Relaxed crystal structures

HfRhSn (F-43m), relaxed in r2SCAN:
{"group": "F-43m", "cell": {"a": 6.302}, "sites": [["Hf", "4a", 0, 0, 0], ["Sn", "4b", 0.5, 0.5, 0.5], ["Rh", "4c", 0.25, 0.25, 0.25]]}

ZrRhPb (F-43m), relaxed in r2SCAN:
{"group": "F-43m", "cell": {"a": 6.413}, "sites": [["Zr", "4a", 0, 0, 0], ["Pb", "4b", 0.5, 0.5, 0.5], ["Rh", "4c", 0.25, 0.25, 0.25]]}

Zr4Rh5Sn4 (P-43m), relaxed in r2SCAN:
{"group": "P-43m", "cell": {"a": 6.363}, "sites": [["Zr", "4e", 0.2449, 0.2449, 0.2449], ["Sn", "4e", 0.7545, 0.7545, 0.7545], ["Rh", "1a", 0, 0, 0], ["Rh", "3c", 0, 0.5, 0.5], ["Rh", "1b", 0.5, 0.5, 0.5]]}

Zr3Rh3Sn2Bi (Imm2), relaxed in r2SCAN:
{"group": "Imm2", "cell": {"a": 4.482, "b": 13.505, "c": 6.376}, "sites": [["Bi", "2a", 0, 0, 0], ["Sn", "4d", 0, 0.3336, 0.0011], ["Zr", "2a", 0, 0, 0.4982], ["Zr", "4d", 0, 0.3317, 0.5007], ["Rh", "2b", 0, 0.5, 0.2424], ["Rh", "4d", 0, 0.1699, 0.2534]]}

HfZr2Rh (I-42m), relaxed in r2SCAN:
{"group": "I-42m", "cell": {"a": 10.7, "c": 5.71}, "sites": [["Rh", "8f", 0.2913, 0, 0], ["Zr", "8g", 0.3536, 0, 0.5], ["Zr", "8i", 0.2967, 0.2967, 0.2531], ["Hf", "8i", 0.0965, 0.0965, 0.2662]]}

Zr3Rh2PtSn3 (Imm2), relaxed in r2SCAN:
{"group": "Imm2", "cell": {"a": 4.487, "b": 13.476, "c": 6.355}, "sites": [["Sn", "2a", 0, 0, 0], ["Sn", "4d", 0, 0.3315, -0.0051], ["Zr", "2a", 0, 0, 0.4922], ["Zr", "4d", 0, 0.3325, 0.4985], ["Pt", "2b", 0, 0.5, 0.2451], ["Rh", "4d", 0, 0.1664, 0.247]]}

Zr6Rh2Pt (I422), relaxed in r2SCAN:
{"group": "I422", "cell": {"a": 6.551, "c": 16.747}, "sites": [["Rh", "2a", 0, 0, 0], ["Pt", "4e", 0, 0, 0.166], ["Rh", "4e", 0, 0, 0.3328], ["Rh", "2b", 0, 0, 0.5], ["Zr", "16k", 0.3378, 0.1662, 0.0829], ["Zr", "8j", 0.3369, 0.8369, 0.25]]}

LuRhSn (P-62m), relaxed in r2SCAN:
{"group": "P-62m", "cell": {"a": 7.554, "c": 3.645}, "sites": [["Lu", "3f", 0.5996, 0, 0], ["Sn", "3g", 0.268, 0, 0.5], ["Rh", "1a", 0, 0, 0], ["Rh", "2d", "1/3", "2/3", 0.5]]}
